Relaxed structures from a DFT study of the Σ33 (714)[11-2] symmetric tilt grain boundary in bcc Ta

They can include metastable forms and reference structures, such as a clean host or a free molecule. Learned potentials proposed many of the starting structures, and made any amorphous part.

One form of the boundary (Ta62), relaxed in r2SCAN:
62
Lattice="8.0951 0 0 0 5.4804 0 0 0 25.7496" pbc="T T T"
Ta 4.048 4.11 0.029
Ta 5.413 1.595 0.438
Ta 6.741 4.595 0.857
Ta 0.038 2.148 1.263
Ta 1.339 5.079 1.644
Ta 2.726 2.622 2.049
Ta 4.022 0.118 2.478
Ta 5.384 3.029 2.878
Ta 6.703 0.584 3.145
Ta 1.34 1.184 3.961
Ta 8.057 3.805 4.073
Ta 2.771 4.108 4.433
Ta 3.931 1.491 5.216
Ta 5.37 4.356 5.258
Ta 7.025 1.379 5.656
Ta 1.411 2.657 6.435
Ta 1.411 5.397 6.498
Ta 7.025 4.119 7.277
Ta 5.37 1.616 7.674
Ta 3.931 4.231 7.716
Ta 2.771 1.368 8.5
Ta 8.057 1.064 8.86
Ta 1.34 3.924 8.972
Ta 6.703 3.324 9.788
Ta 5.384 0.288 10.055
Ta 4.022 2.858 10.455
Ta 2.726 5.362 10.884
Ta 1.339 2.339 11.289
Ta 0.038 4.888 11.669
Ta 6.741 1.854 12.076
Ta 5.413 4.335 12.495
Ta 4.048 1.37 12.904
Ta 2.682 3.885 13.313
Ta 1.354 0.886 13.732
Ta 8.057 3.333 14.138
Ta 6.757 0.402 14.519
Ta 5.369 2.858 14.924
Ta 4.073 5.362 15.353
Ta 2.711 2.452 15.753
Ta 1.393 4.896 16.02
Ta 6.755 4.296 16.836
Ta 0.038 1.676 16.948
Ta 5.325 1.372 17.308
Ta 2.725 1.124 18.133
Ta 4.164 3.989 18.091
Ta 1.07 4.102 18.531
Ta 6.684 2.824 19.31
Ta 6.684 0.083 19.372
Ta 1.07 1.362 20.151
Ta 2.725 3.865 20.549
Ta 4.164 1.249 20.591
Ta 5.325 4.113 21.374
Ta 0.038 4.416 21.735
Ta 6.755 1.556 21.846
Ta 1.393 2.156 22.662
Ta 2.711 5.192 22.929
Ta 4.073 2.622 23.329
Ta 5.369 0.118 23.758
Ta 6.757 3.142 24.163
Ta 8.057 0.592 24.544
Ta 1.354 3.626 24.951
Ta 2.682 1.145 25.37

One form of the boundary (Ta126), relaxed in r2SCAN:
126
Lattice="8.0951 5.4804 0 -8.0951 5.4804 0 0 0 26.0306" pbc="T T T"
Ta -4.051 7.948 0.4
Ta 3.96 7.889 0.38
Ta -2.772 5.335 0.72
Ta 5.341 5.358 0.796
Ta -1.463 2.893 1.056
Ta -1.36 8.384 1.184
Ta -0.082 5.92 1.574
Ta 1.289 3.471 1.81
Ta -0.114 0.643 1.918
Ta 1.277 8.921 1.979
Ta 2.608 6.344 2.289
Ta -5.373 6.439 2.259
Ta -2.564 6.668 3.103
Ta -4.034 4.053 3.159
Ta 5.214 6.819 3.156
Ta 3.826 3.68 3.288
Ta -1.112 3.832 3.602
Ta -1.429 9.695 3.607
Ta 1.293 2.396 4.314
Ta -6.806 4.897 4.321
Ta -0.1 7.337 4.268
Ta 1.388 5.059 4.488
Ta 2.563 7.714 4.62
Ta -4.593 6.52 5.009
Ta -0.853 1.071 5.055
Ta -2.276 5.211 5.696
Ta 4.809 5.336 5.69
Ta -2.517 8.076 5.671
Ta -2.987 2.574 5.775
Ta 2.889 3.625 6.491
Ta -5.148 4.243 6.504
Ta -0.139 9.46 6.737
Ta -0.06 3.728 6.811
Ta 1.343 1.149 6.907
Ta 1.746 6.668 6.928
Ta -1.02 6.63 7.658
Ta -1.401 1.04 7.808
Ta -3.913 6.343 8.07
Ta -2.621 3.714 8.247
Ta -2.693 9.107 8.202
Ta 4.026 6.062 8.461
Ta 2.784 8.504 8.93
Ta 2.672 2.936 9.075
Ta -6.722 5.438 9.311
Ta 1.359 5.429 9.275
Ta 0.015 2.516 9.704
Ta 0.077 8.066 9.663
Ta -1.248 5.083 10.108
Ta 6.781 5.043 10.164
Ta -2.634 7.516 10.501
Ta -2.618 2.048 10.581
Ta -3.948 4.573 10.886
Ta 4.116 4.529 10.969
Ta 2.759 7.065 11.311
Ta -5.349 7.003 11.382
Ta 1.418 4.014 11.75
Ta 1.423 9.538 11.739
Ta 0.05 6.537 12.109
Ta 0.041 1.018 12.237
Ta -1.282 3.553 12.544
Ta -1.311 9.068 12.544
Ta -2.644 6.032 12.915
Ta 5.451 6.053 12.987
Ta 4.051 3.013 13.416
Ta -3.96 3.072 13.395
Ta 2.772 5.626 13.735
Ta -5.341 5.602 13.812
Ta 1.463 8.068 14.071
Ta 1.36 2.576 14.199
Ta 0.082 5.041 14.589
Ta -1.289 7.49 14.825
Ta 0.114 10.318 14.933
Ta -1.277 2.04 14.994
Ta 5.373 4.522 15.274
Ta -2.608 4.616 15.305
Ta 2.564 4.293 16.119
Ta -5.214 4.142 16.171
Ta 4.034 6.908 16.174
Ta -3.826 7.281 16.303
Ta 1.429 1.266 16.622
Ta 1.112 7.129 16.617
Ta 0.1 3.624 17.284
Ta 6.806 6.064 17.336
Ta -1.293 8.565 17.33
Ta -1.388 5.901 17.503
Ta -2.563 3.247 17.635
Ta 4.593 4.441 18.024
Ta 0.853 9.89 18.07
Ta 2.517 2.885 18.686
Ta -4.809 5.625 18.706
Ta 2.276 5.75 18.711
Ta 2.987 8.387 18.79
Ta 5.148 6.717 19.519
Ta -2.889 7.335 19.507
Ta 0.139 1.501 19.752
Ta 0.06 7.233 19.827
Ta -1.746 4.293 19.944
Ta -1.343 9.811 19.922
Ta 1.02 4.331 20.673
Ta 1.401 9.921 20.823
Ta 3.913 4.617 21.085
Ta 2.693 1.854 21.218
Ta 2.621 7.246 21.263
Ta -4.026 4.899 21.476
Ta -2.784 2.456 21.945
Ta -2.672 8.025 22.09
Ta -1.359 5.531 22.29
Ta 6.722 5.523 22.326
Ta -0.077 2.895 22.678
Ta -0.015 8.445 22.72
Ta 1.248 5.878 23.124
Ta -6.781 5.918 23.179
Ta 2.634 3.444 23.517
Ta 2.618 8.913 23.597
Ta 3.948 6.387 23.901
Ta -4.116 6.432 23.985
Ta -2.759 3.896 24.326
Ta 5.349 3.958 24.397
Ta -1.423 1.423 24.754
Ta -1.418 6.947 24.765
Ta -0.05 4.424 25.124
Ta -0.041 9.943 25.252
Ta 1.311 1.893 25.559
Ta 1.282 7.408 25.559
Ta 2.644 4.928 25.931
Ta -5.451 4.908 26.002

One form of the boundary (Ta126), relaxed in r2SCAN:
126
Lattice="8.0951 5.4804 0 -8.0951 5.4804 0 0 0 26.0791" pbc="T T T"
Ta 4.038 3.749 0.053
Ta -2.686 6.724 0.438
Ta 5.413 6.74 0.449
Ta -1.363 4.25 0.839
Ta -1.38 9.754 0.889
Ta 0.003 1.785 1.293
Ta -0.008 7.27 1.29
Ta -6.761 4.712 1.64
Ta 1.332 4.745 1.659
Ta 2.713 2.245 2.023
Ta 2.705 7.729 2.018
Ta -4.038 5.231 2.459
Ta 4.058 5.268 2.487
Ta -2.713 2.669 2.871
Ta -2.712 8.131 2.93
Ta -1.398 5.697 3.211
Ta 6.692 5.729 3.284
Ta -6.771 6.326 3.927
Ta 0.01 3.426 4.004
Ta 1.305 6.317 3.969
Ta -0.113 8.878 3.992
Ta 2.791 3.722 4.284
Ta -5.357 3.759 4.339
Ta -2.571 3.882 5.3
Ta 5.26 3.995 5.328
Ta -4.118 6.398 5.357
Ta 3.986 6.757 5.351
Ta -1.152 1.191 5.824
Ta -1.143 6.567 5.801
Ta -6.86 5.221 6.418
Ta 1.282 7.82 6.39
Ta 1.809 2.341 6.451
Ta 1.885 5.172 6.496
Ta -4.696 3.832 7.142
Ta -0.388 3.81 7.138
Ta -0.909 9.301 7.159
Ta -3.152 7.902 7.83
Ta -2.603 2.315 7.922
Ta 4.815 5.134 7.912
Ta -2.597 5.231 7.891
Ta -5.252 6.406 8.648
Ta 2.782 6.909 8.594
Ta -0.145 6.594 8.822
Ta -0.127 1.093 8.857
Ta 1.756 3.863 8.993
Ta 1.265 9.401 9.02
Ta -1.12 3.763 9.92
Ta -1.417 9.186 9.912
Ta -4.053 3.499 10.254
Ta -2.714 6.285 10.394
Ta 5.419 6.325 10.377
Ta 4.005 3.259 10.615
Ta 2.754 5.694 11.038
Ta -5.465 5.647 11.188
Ta 1.32 2.637 11.427
Ta 1.325 8.11 11.417
Ta 0.065 5.257 11.843
Ta -0.029 10.672 11.834
Ta -1.304 2.246 12.282
Ta -1.344 7.709 12.303
Ta -2.667 4.692 12.665
Ta 5.415 4.717 12.698
Ta 4.063 7.254 13.001
Ta -4.038 7.212 13.092
Ta -5.413 4.221 13.489
Ta 2.686 4.237 13.478
Ta 1.38 1.207 13.928
Ta 1.363 6.711 13.879
Ta 0.008 3.691 14.33
Ta -0.003 9.175 14.332
Ta -1.332 6.216 14.698
Ta 6.761 6.249 14.68
Ta -2.705 3.231 15.058
Ta -2.713 8.716 15.062
Ta -4.058 5.692 15.527
Ta 4.038 5.73 15.498
Ta 2.713 8.292 15.91
Ta 2.712 2.83 15.969
Ta -6.692 5.232 16.323
Ta 1.398 5.264 16.25
Ta 0.113 2.082 17.032
Ta -1.305 4.643 17.009
Ta 6.771 4.635 16.966
Ta -0.01 7.535 17.044
Ta -2.791 7.239 17.324
Ta 5.357 7.202 17.379
Ta 2.571 7.079 18.34
Ta -3.986 4.204 18.391
Ta 4.118 4.563 18.396
Ta -5.26 6.966 18.367
Ta 1.143 4.394 18.841
Ta 1.152 9.77 18.864
Ta -1.282 3.141 19.429
Ta 6.86 5.74 19.458
Ta -1.885 5.789 19.536
Ta -1.809 8.619 19.49
Ta 0.909 1.66 20.199
Ta 4.696 7.129 20.182
Ta 0.388 7.151 20.178
Ta 3.152 3.059 20.87
Ta 2.597 5.73 20.931
Ta -4.815 5.827 20.951
Ta 2.603 8.646 20.962
Ta -2.782 4.051 21.633
Ta 5.252 4.555 21.687
Ta 0.145 4.367 21.861
Ta 0.127 9.868 21.896
Ta -1.756 7.098 22.033
Ta -1.265 1.56 22.059
Ta 1.417 1.775 22.952
Ta 1.12 7.198 22.959
Ta 4.053 7.462 23.294
Ta -5.419 4.636 23.416
Ta 2.714 4.676 23.434
Ta -4.005 7.702 23.654
Ta -2.754 5.267 24.078
Ta 5.465 5.314 24.228
Ta -1.325 2.851 24.457
Ta -1.32 8.324 24.466
Ta 0.029 0.288 24.873
Ta -0.065 5.704 24.882
Ta 1.344 3.252 25.343
Ta 1.304 8.715 25.321
Ta -5.415 6.244 25.738
Ta 2.667 6.268 25.704
Ta -4.063 3.707 26.04

One form of the boundary (Ta64), relaxed in r2SCAN:
64
Lattice="8.0951 0 0 0 5.4804 0 0 0 26.4126" pbc="T T T"
Ta 4.997 2.751 0.27
Ta 6.364 0.238 0.667
Ta 7.701 3.262 1.124
Ta 0.915 0.777 1.592
Ta 2.259 3.736 1.936
Ta 3.641 1.237 2.218
Ta 5.066 4.242 2.684
Ta 6.385 1.652 3.003
Ta 7.707 4.777 3.887
Ta 0.926 2.331 4.158
Ta 2.338 5.35 4.231
Ta 3.665 2.813 4.51
Ta 5.151 5.27 5.293
Ta 6.184 2.484 5.476
Ta 3.127 1.289 6.573
Ta 1.886 4.019 6.561
Ta 0.351 1.072 6.734
Ta 7.278 3.837 7.369
Ta 5.819 0.817 7.853
Ta 4.506 3.373 7.999
Ta 3.117 0.138 8.855
Ta 1.743 2.674 8.979
Ta 0.396 5.211 9.393
Ta 7.18 2.247 9.842
Ta 5.837 4.73 10.234
Ta 4.523 1.763 10.664
Ta 3.127 4.171 11.083
Ta 1.762 1.234 11.439
Ta 0.391 3.73 11.859
Ta 7.166 0.745 12.304
Ta 5.835 3.227 12.698
Ta 4.483 0.241 13.088
Ta 3.098 2.729 13.476
Ta 1.731 5.242 13.873
Ta 0.394 2.219 14.33
Ta 7.18 4.703 14.798
Ta 5.836 1.744 15.142
Ta 4.454 4.244 15.424
Ta 3.029 1.238 15.89
Ta 1.71 3.828 16.21
Ta 0.388 0.703 17.093
Ta 5.758 0.131 17.437
Ta 7.169 3.149 17.364
Ta 4.43 2.667 17.716
Ta 2.944 0.211 18.499
Ta 1.911 2.997 18.682
Ta 6.209 1.461 19.768
Ta 4.968 4.191 19.779
Ta 7.744 4.408 19.941
Ta 0.817 1.644 20.576
Ta 2.277 4.663 21.059
Ta 3.589 2.108 21.205
Ta 4.978 5.343 22.061
Ta 6.352 2.806 22.185
Ta 7.7 0.269 22.599
Ta 0.915 3.234 23.048
Ta 2.258 0.751 23.44
Ta 3.572 3.718 23.87
Ta 4.968 1.309 24.289
Ta 6.333 4.247 24.646
Ta 7.704 1.75 25.065
Ta 0.929 4.736 25.51
Ta 2.26 2.254 25.904
Ta 3.613 5.24 26.294

One form of the boundary (Ta62), relaxed in r2SCAN:
62
Lattice="8.0951 0 0 0 5.4804 0 0 0 25.6036" pbc="T T T"
Ta 5.646 4.726 0.046
Ta 6.997 2.247 0.44
Ta 0.216 5.205 0.852
Ta 1.618 2.78 1.289
Ta 2.974 0.253 1.668
Ta 4.33 3.238 2.079
Ta 5.653 0.761 2.477
Ta 7.003 3.742 2.895
Ta 0.286 1.241 3.276
Ta 1.645 4.225 3.684
Ta 2.992 1.768 4.147
Ta 4.303 4.76 4.569
Ta 5.646 2.242 4.932
Ta 7.026 5.223 5.235
Ta 0.351 2.737 5.684
Ta 1.675 0.158 6.028
Ta 2.99 3.276 6.876
Ta 4.306 0.833 7.138
Ta 5.715 3.858 7.232
Ta 7.036 1.328 7.517
Ta 0.43 3.785 8.294
Ta 1.455 1.003 8.49
Ta 5.245 2.536 9.562
Ta 6.485 5.286 9.568
Ta 3.71 5.063 9.73
Ta 2.543 2.349 10.383
Ta 1.082 4.807 10.864
Ta 7.863 1.882 11.01
Ta 6.476 4.14 11.846
Ta 5.104 1.188 11.987
Ta 3.76 3.728 12.406
Ta 2.449 0.755 12.848
Ta 1.098 3.233 13.242
Ta 7.879 0.276 13.653
Ta 6.477 2.701 14.091
Ta 5.121 5.227 14.47
Ta 3.765 2.242 14.88
Ta 2.442 4.72 15.279
Ta 1.092 1.738 15.696
Ta 7.809 4.24 16.078
Ta 6.45 1.256 16.485
Ta 5.103 3.713 16.948
Ta 3.792 0.72 17.371
Ta 2.449 3.239 17.734
Ta 1.069 0.257 18.036
Ta 7.744 2.744 18.486
Ta 6.42 5.322 18.83
Ta 5.105 2.204 19.678
Ta 3.79 4.648 19.94
Ta 2.38 1.623 20.034
Ta 1.059 4.152 20.319
Ta 7.666 1.696 21.096
Ta 6.64 4.477 21.292
Ta 1.61 0.194 22.37
Ta 2.85 2.945 22.363
Ta 4.386 0.418 22.532
Ta 5.552 3.131 23.185
Ta 7.013 0.674 23.666
Ta 0.232 3.599 23.812
Ta 1.619 1.34 24.648
Ta 2.992 4.293 24.788
Ta 4.335 1.753 25.207

One form of the boundary (Ta126), relaxed in r2SCAN:
126
Lattice="8.0951 5.4804 0 -8.0951 5.4804 0 0 0 26.0378" pbc="T T T"
Ta -2.785 2.534 0.265
Ta -2.754 7.982 0.307
Ta 6.676 5.506 0.598
Ta -1.404 5.513 0.734
Ta -0.099 3.009 1.071
Ta -0.052 8.52 1.184
Ta 1.268 5.972 1.476
Ta -6.824 5.997 1.551
Ta 2.594 3.504 1.725
Ta 2.626 8.968 1.922
Ta 3.974 6.47 2.291
Ta 5.392 3.983 2.632
Ta -2.789 4.067 2.722
Ta -4.117 6.793 2.753
Ta -1.411 1.43 2.974
Ta -1.301 6.956 3.181
Ta -0.009 4.595 3.609
Ta 1.197 2.13 3.864
Ta 1.41 7.357 3.969
Ta -5.635 5.001 4.197
Ta -0.248 9.683 4.151
Ta 3.072 4.321 4.312
Ta 4.028 8.041 4.674
Ta 5.504 5.515 5.142
Ta -1.478 2.812 5.246
Ta -2.88 5.36 5.237
Ta -2.665 8.185 5.205
Ta -5.15 7.187 5.926
Ta 1.22 4.07 6.32
Ta 2.702 6.533 6.325
Ta -0.24 6.849 6.312
Ta 1.569 9.337 6.409
Ta 0.237 1.058 6.541
Ta -1.18 9.492 7.202
Ta -1.288 4.118 7.454
Ta 4.073 3.756 7.579
Ta 5.499 6.57 7.639
Ta -2.693 6.667 7.706
Ta -3.975 3.5 7.829
Ta -5.322 5.869 8.402
Ta 2.79 5.83 8.75
Ta 1.426 2.873 8.792
Ta 1.419 8.312 8.837
Ta -7.973 5.437 9.198
Ta 0.057 5.48 9.271
Ta -1.264 7.994 9.637
Ta -1.246 2.435 9.717
Ta 5.495 4.966 10.031
Ta -2.624 4.95 10.052
Ta -3.945 7.462 10.396
Ta 4.189 7.464 10.514
Ta -5.302 4.442 10.819
Ta 2.782 4.393 10.952
Ta 1.445 1.46 11.222
Ta 1.451 6.918 11.292
Ta 0.079 9.443 11.64
Ta 0.066 3.941 11.714
Ta -1.265 0.957 12.122
Ta -1.283 6.478 12.062
Ta -2.605 3.444 12.527
Ta -2.623 8.971 12.47
Ta -3.997 5.938 12.842
Ta 4.134 5.908 13.005
Ta 2.754 2.979 13.326
Ta 2.785 8.427 13.284
Ta -6.676 5.455 13.617
Ta 1.404 5.448 13.752
Ta 0.099 7.952 14.09
Ta 0.052 2.441 14.202
Ta -1.268 4.988 14.495
Ta 6.824 4.964 14.57
Ta -2.594 7.456 14.744
Ta -2.626 1.993 14.941
Ta -3.974 4.491 15.31
Ta 2.789 6.894 15.741
Ta -5.392 6.977 15.65
Ta 4.117 4.168 15.772
Ta 1.411 9.531 15.993
Ta 1.301 4.005 16.2
Ta 0.009 6.366 16.628
Ta -1.197 8.831 16.883
Ta -1.41 3.604 16.988
Ta 0.248 1.278 17.17
Ta 5.635 5.96 17.216
Ta -3.072 6.64 17.331
Ta -4.028 2.92 17.693
Ta 2.665 2.776 18.224
Ta -5.504 5.446 18.161
Ta 2.88 5.601 18.256
Ta 1.478 8.149 18.265
Ta 5.15 3.774 18.945
Ta 0.24 4.112 19.331
Ta -2.702 4.428 19.344
Ta -1.22 6.891 19.339
Ta -1.569 1.623 19.428
Ta -0.237 9.903 19.56
Ta 1.18 1.469 20.221
Ta 1.288 6.842 20.473
Ta -4.073 7.205 20.598
Ta 2.693 4.294 20.725
Ta -5.499 4.391 20.658
Ta 3.975 7.46 20.848
Ta 5.322 5.092 21.42
Ta -2.79 5.131 21.769
Ta -1.426 8.088 21.811
Ta -1.419 2.649 21.856
Ta 7.973 5.524 22.217
Ta -0.057 5.48 22.289
Ta 1.264 2.967 22.656
Ta 1.246 8.526 22.736
Ta -5.495 5.994 23.05
Ta 2.624 6.011 23.071
Ta 3.945 3.499 23.415
Ta -4.189 3.497 23.533
Ta 5.302 6.519 23.838
Ta -2.782 6.567 23.97
Ta -1.445 9.501 24.241
Ta -1.451 4.043 24.311
Ta -0.079 1.518 24.659
Ta -0.066 7.02 24.733
Ta 1.283 4.483 25.081
Ta 1.265 10.004 25.141
Ta 2.623 1.99 25.489
Ta 2.605 7.517 25.546
Ta 3.997 5.023 25.861
Ta -4.134 5.052 26.024

The cleaved cell (Ta62), relaxed in r2SCAN:
62
Lattice="8.0951 0 0 0 5.4804 0 0 0 38.7496" pbc="T T F"
Ta 1.322 5.247 7.157
Ta 0.046 2.349 7.442
Ta 6.821 4.858 7.712
Ta 5.491 1.832 8.079
Ta 4.112 4.318 8.469
Ta 2.768 1.332 8.826
Ta 1.394 3.825 9.348
Ta 0.044 0.838 9.701
Ta 6.755 3.339 10.07
Ta 5.417 0.344 10.479
Ta 4.085 2.826 10.888
Ta 2.753 5.334 11.301
Ta 1.373 2.337 11.758
Ta 0.015 4.839 12.163
Ta 6.766 1.852 12.496
Ta 5.409 4.332 12.923
Ta 4.068 1.346 13.333
Ta 2.699 3.869 13.742
Ta 1.365 0.872 14.168
Ta 8.062 3.316 14.585
Ta 6.761 0.383 14.963
Ta 5.386 2.845 15.356
Ta 4.086 5.35 15.808
Ta 2.728 2.442 16.184
Ta 1.409 4.894 16.454
Ta 6.771 4.287 17.275
Ta 0.054 1.666 17.395
Ta 5.342 1.362 17.756
Ta 2.741 1.135 18.567
Ta 4.191 3.991 18.551
Ta 1.1 4.096 18.961
Ta 6.716 2.812 19.746
Ta 6.714 0.07 19.809
Ta 1.093 1.354 20.594
Ta 4.188 1.241 21.019
Ta 2.739 3.852 20.995
Ta 5.341 4.099 21.806
Ta 0.06 4.39 22.161
Ta 6.776 1.542 22.276
Ta 1.419 2.132 23.108
Ta 2.734 5.167 23.376
Ta 4.09 2.607 23.762
Ta 5.397 0.107 24.206
Ta 6.779 3.122 24.577
Ta 8.077 0.572 24.984
Ta 1.378 3.599 25.418
Ta 2.696 1.112 25.828
Ta 4.078 4.088 26.234
Ta 5.423 1.598 26.595
Ta 6.782 4.574 27.021
Ta 0.05 2.086 27.42
Ta 1.39 5.066 27.867
Ta 2.725 2.584 28.281
Ta 4.059 0.094 28.669
Ta 5.443 3.073 29.051
Ta 6.792 0.586 29.401
Ta 0.071 3.579 29.916
Ta 1.421 1.076 30.285
Ta 2.804 4.067 30.661
Ta 4.135 1.614 31.037
Ta 5.458 4.587 31.306
Ta 6.738 2.002 31.593
